Relaxed structures from a DFT study of Rh(Me-amd) adsorbed on Si-terminated MnP-type RhSi(011) (axes b < a < c)

They can include metastable forms and reference structures, such as a clean host or a free molecule. Learned potentials proposed many of the starting structures, and made any amorphous part.

A slab (C4H9N2Rh49Si48), relaxed in rev-vdW-DF2 with the first 48 atoms held:
112
Lattice="13.2151 0 0 -5.5688 11.9845 0 0 0 25" pbc="T T F"
Si 12.645 1.027 6
Si 5.431 1.414 6
Si 7.949 4.023 6
Si 0.735 4.41 6
Si 3.253 7.019 6
Si 9.255 7.406 6
Si -1.443 10.016 6
Si 4.559 10.403 6
Rh 10.353 0.718 6.726
Rh 1.421 2.201 6.726
Rh 5.657 3.714 6.726
Rh 9.94 5.197 6.726
Rh 0.961 6.71 6.726
Rh 5.244 8.194 6.726
Rh -3.735 9.707 6.726
Rh 0.548 11.19 6.726
Rh 3.475 0.243 6.992
Rh 7.711 1.756 6.992
Rh -1.221 3.239 6.992
Rh 3.015 4.752 6.992
Rh 7.298 6.235 6.992
Rh -1.681 7.748 6.992
Rh 2.602 9.231 6.992
Rh 6.838 10.744 6.992
Si 3.701 2.543 7.718
Si 9.702 2.93 7.718
Si -0.995 5.539 7.718
Si 5.006 5.926 7.718
Si 7.524 8.535 7.718
Si 0.31 8.922 7.718
Si 2.828 11.531 7.718
Si -4.386 11.918 7.718
Si 0.161 2.173 8.795
Si 6.162 2.559 8.795
Si 8.68 5.169 8.795
Si 1.466 5.556 8.795
Si 3.984 8.165 8.795
Si -3.23 8.552 8.795
Si -0.712 11.161 8.795
Si 5.289 11.548 8.795
Rh 6.848 0.35 9.521
Rh 11.084 1.863 9.521
Rh 2.152 3.346 9.521
Rh 6.388 4.859 9.521
Rh -2.544 6.343 9.521
Rh 1.692 7.856 9.521
Rh 5.975 9.339 9.521
Rh -3.004 10.852 9.521
Rh 4.221 1.398 9.739
Rh 8.442 2.919 9.741
Rh -0.472 4.388 9.729
Rh 3.741 5.92 9.738
Rh 8.051 7.408 9.748
Rh -0.961 8.903 9.723
Rh 3.355 10.387 9.727
Rh 7.569 11.906 9.734
Si 9.125 0.706 10.49
Si 1.923 1.086 10.498
Si 4.419 3.713 10.487
Si 10.456 4.07 10.481
Si -0.254 6.696 10.485
Si 5.743 7.084 10.475
Si 8.232 9.714 10.512
Si 1.064 10.068 10.463
Si -2.394 9.769 11.55
Si 5.637 0.491 11.648
Si 9.422 6.401 11.624
Si 11.716 0.784 11.664
Si 0.923 3.464 11.677
Si 7.008 3.788 11.663
Si 2.257 6.82 11.73
Si 4.746 9.464 11.668
Rh 3.335 0.157 12.239
Rh -1.728 7.524 12.244
Rh 2.433 9.165 12.24
Rh 7.715 1.579 12.28
Rh -1.375 3.164 12.265
Rh 3.002 4.585 12.28
Rh 7.124 6.162 12.252
Rh 6.877 10.562 12.32
Rh 0.719 1.15 12.516
Rh 5.016 2.654 12.509
Rh 9.234 4.155 12.5
Rh 0.308 5.651 12.502
Rh 4.526 7.172 12.496
Rh 8.87 8.558 12.477
Rh -0.144 10.175 12.473
Rh 4.154 11.63 12.51
Si 2.712 2.331 13.049
Si 5.232 4.961 13.036
Si 9.951 1.944 13.055
Si -1.989 5.329 13.08
Si 6.539 8.334 13.054
Si 1.845 11.32 13.053
Si 0.444 7.997 13.271
Si -4.197 10.976 13.325
Rh -2.401 9.693 13.908
H 1.443 6.247 15.032
N 0.447 8.085 15.091
H 4.147 0.067 15.219
N -0.859 10.039 15.288
C 1.238 7.044 15.764
C 0.019 9.171 15.787
C -0.975 11.357 15.939
H 2.207 7.424 16.124
H 0.006 11.762 16.235
H 0.681 6.595 16.601
H -1.633 11.311 16.823
H 1.643 9.817 17.039
C 0.625 9.403 17.148
H 0.718 8.46 17.697
H 0.032 10.095 17.751

A slab (C4H9N2Rh49Si48), relaxed in rev-vdW-DF2 with the first 48 atoms held:
112
Lattice="13.2151 0 0 -5.5688 11.9845 0 0 0 25" pbc="T T F"
Si 12.645 1.027 6
Si 5.431 1.414 6
Si 7.949 4.023 6
Si 0.735 4.41 6
Si 3.253 7.019 6
Si 9.255 7.406 6
Si -1.443 10.016 6
Si 4.559 10.403 6
Rh 10.353 0.718 6.726
Rh 1.421 2.201 6.726
Rh 5.657 3.714 6.726
Rh 9.94 5.197 6.726
Rh 0.961 6.71 6.726
Rh 5.244 8.194 6.726
Rh -3.735 9.707 6.726
Rh 0.548 11.19 6.726
Rh 3.475 0.243 6.992
Rh 7.711 1.756 6.992
Rh -1.221 3.239 6.992
Rh 3.015 4.752 6.992
Rh 7.298 6.235 6.992
Rh -1.681 7.748 6.992
Rh 2.602 9.231 6.992
Rh 6.838 10.744 6.992
Si 3.701 2.543 7.718
Si 9.702 2.93 7.718
Si -0.995 5.539 7.718
Si 5.006 5.926 7.718
Si 7.524 8.535 7.718
Si 0.31 8.922 7.718
Si 2.828 11.531 7.718
Si -4.386 11.918 7.718
Si 0.161 2.173 8.795
Si 6.162 2.559 8.795
Si 8.68 5.169 8.795
Si 1.466 5.556 8.795
Si 3.984 8.165 8.795
Si -3.23 8.552 8.795
Si -0.712 11.161 8.795
Si 5.289 11.548 8.795
Rh 6.848 0.35 9.521
Rh 11.084 1.863 9.521
Rh 2.152 3.346 9.521
Rh 6.388 4.859 9.521
Rh -2.544 6.343 9.521
Rh 1.692 7.856 9.521
Rh 5.975 9.339 9.521
Rh -3.004 10.852 9.521
Rh 4.223 1.393 9.729
Rh 8.439 2.927 9.737
Rh 3.74 5.911 9.716
Rh 8.05 7.389 9.728
Rh -0.95 8.914 9.733
Rh 7.57 11.909 9.741
Rh -0.464 4.411 9.758
Rh 3.347 10.383 9.75
Si 9.113 0.718 10.481
Si 1.937 1.071 10.48
Si 4.452 3.7 10.479
Si 10.441 4.086 10.476
Si -0.285 6.73 10.504
Si 5.764 7.066 10.471
Si 8.253 9.693 10.487
Si 1.061 10.061 10.512
Si 0.899 3.399 11.63
Si 2.292 6.773 11.55
Si 4.761 9.468 11.646
Si 5.619 0.457 11.675
Si 11.703 0.783 11.665
Si 6.954 3.82 11.734
Si 9.439 6.458 11.674
Si -2.375 9.769 11.662
Rh 2.993 4.553 12.202
Rh 3.321 0.154 12.261
Rh 7.697 1.582 12.274
Rh -1.404 3.138 12.251
Rh 7.124 6.16 12.259
Rh -1.658 7.572 12.303
Rh 2.47 9.116 12.293
Rh 6.842 10.564 12.273
Rh 0.315 5.543 12.444
Rh 0.721 1.158 12.508
Rh 5.005 2.639 12.492
Rh 9.224 4.166 12.493
Rh 4.559 7.2 12.494
Rh 8.841 8.627 12.507
Rh -0.152 10.129 12.523
Rh 4.136 11.626 12.491
Si 9.921 1.947 13.043
Si 2.727 2.327 13.046
Si -1.978 5.332 13.054
Si 6.536 8.325 13.077
Si -4.141 10.922 13.055
Si 1.842 11.306 13.051
Si 5.142 5.007 13.266
Si 0.494 7.954 13.297
Rh 2.339 6.745 13.93
N 5.027 4.93 15.081
H 7.089 5.241 15.171
N 2.701 5.243 15.335
H 0.61 5.204 15.457
C 3.855 4.734 15.751
C 6.312 4.746 15.774
H 1.37 3.665 15.916
H 6.594 3.684 15.868
C 1.469 4.763 15.976
H 3.274 2.946 16.762
H 6.298 5.219 16.766
C 3.863 3.854 16.975
H 1.423 5.067 17.035
H 4.87 3.538 17.254
H 3.392 4.348 17.836

A slab (C4H9N2Rh49Si48), relaxed in rev-vdW-DF2 with the first 48 atoms held:
112
Lattice="13.2151 0 0 -5.5688 11.9845 0 0 0 25" pbc="T T F"
Si 12.645 1.027 6
Si 5.431 1.414 6
Si 7.949 4.023 6
Si 0.735 4.41 6
Si 3.253 7.019 6
Si 9.255 7.406 6
Si -1.443 10.016 6
Si 4.559 10.403 6
Rh 10.353 0.718 6.726
Rh 1.421 2.201 6.726
Rh 5.657 3.714 6.726
Rh 9.94 5.197 6.726
Rh 0.961 6.71 6.726
Rh 5.244 8.194 6.726
Rh -3.735 9.707 6.726
Rh 0.548 11.19 6.726
Rh 3.475 0.243 6.992
Rh 7.711 1.756 6.992
Rh -1.221 3.239 6.992
Rh 3.015 4.752 6.992
Rh 7.298 6.235 6.992
Rh -1.681 7.748 6.992
Rh 2.602 9.231 6.992
Rh 6.838 10.744 6.992
Si 3.701 2.543 7.718
Si 9.702 2.93 7.718
Si -0.995 5.539 7.718
Si 5.006 5.926 7.718
Si 7.524 8.535 7.718
Si 0.31 8.922 7.718
Si 2.828 11.531 7.718
Si -4.386 11.918 7.718
Si 0.161 2.173 8.795
Si 6.162 2.559 8.795
Si 8.68 5.169 8.795
Si 1.466 5.556 8.795
Si 3.984 8.165 8.795
Si -3.23 8.552 8.795
Si -0.712 11.161 8.795
Si 5.289 11.548 8.795
Rh 6.848 0.35 9.521
Rh 11.084 1.863 9.521
Rh 2.152 3.346 9.521
Rh 6.388 4.859 9.521
Rh -2.544 6.343 9.521
Rh 1.692 7.856 9.521
Rh 5.975 9.339 9.521
Rh -3.004 10.852 9.521
Rh 4.227 1.397 9.728
Rh 8.442 2.922 9.733
Rh 3.747 5.917 9.741
Rh 8.046 7.385 9.729
Rh -0.953 8.919 9.737
Rh 7.563 11.903 9.716
Rh -0.476 4.391 9.75
Rh 3.359 10.403 9.758
Si 9.107 0.738 10.504
Si 1.941 1.074 10.471
Si 4.43 3.701 10.487
Si 10.453 4.069 10.512
Si -0.279 6.71 10.481
Si 5.761 7.064 10.481
Si 8.275 9.692 10.48
Si 1.049 10.078 10.476
Si 11.684 0.781 11.55
Si 0.938 3.476 11.646
Si 4.723 9.392 11.63
Si 5.616 0.466 11.674
Si 7.017 3.777 11.662
Si 9.442 6.45 11.676
Si 2.312 6.776 11.665
Si -2.438 9.813 11.734
Rh 6.816 10.546 12.204
Rh 3.301 0.169 12.259
Rh 7.734 1.58 12.303
Rh -1.353 3.125 12.293
Rh 3.018 4.572 12.273
Rh 7.144 6.147 12.262
Rh -1.695 7.575 12.274
Rh 2.42 9.131 12.251
Rh 4.138 11.536 12.444
Rh 0.735 1.209 12.494
Rh 5.018 2.635 12.507
Rh 9.24 4.137 12.523
Rh 0.313 5.634 12.492
Rh 4.545 7.151 12.508
Rh 8.829 8.632 12.494
Rh -0.168 10.159 12.493
Si 0.529 7.94 13.043
Si 6.55 8.32 13.047
Si 2.713 2.333 13.077
Si 5.251 4.931 13.055
Si -1.981 5.314 13.051
Si 1.845 11.325 13.054
Si 9.886 1.963 13.297
Si -4.249 11.001 13.267
Rh 11.73 0.755 13.93
N -4.364 10.933 15.082
H -2.306 11.27 15.176
N 6.525 11.242 15.339
H 4.435 11.214 15.477
C 7.68 10.736 15.755
C -3.079 10.768 15.78
H -2.784 9.71 15.88
H 5.19 9.668 15.919
C 5.295 10.765 15.987
H 7.084 8.965 16.787
H -3.102 11.245 16.769
C 7.693 9.863 16.984
H 5.259 11.06 17.049
H 8.699 9.53 17.247
H 7.247 10.371 17.851
